Relaxed crystal structures

K2Mg3SiP4 (Ibam), relaxed in HSE06:
{"group": "Ibam", "cell": {"a": 5.918, "b": 11.855, "c": 14.015}, "sites": [["K", "8j", 0.252, 0.3843, 0], ["Si", "4a", 0, 0, 0.25], ["Mg", "4b", 0.5, 0, 0.25], ["Mg", "8g", 0, 0.2558, 0.25], ["P", "16k", 0.2183, 0.1129, 0.1531]]}

K2Zn3SiP4 (Ibam), relaxed in HSE06:
{"group": "Ibam", "cell": {"a": 5.626, "b": 11.176, "c": 14.041}, "sites": [["K", "8j", 0.2361, 0.3758, 0], ["Si", "4a", 0, 0, 0.25], ["Zn", "4b", 0.5, 0, 0.25], ["Zn", "8g", 0, 0.2609, 0.25], ["P", "16k", 0.2215, 0.1166, 0.1507]]}
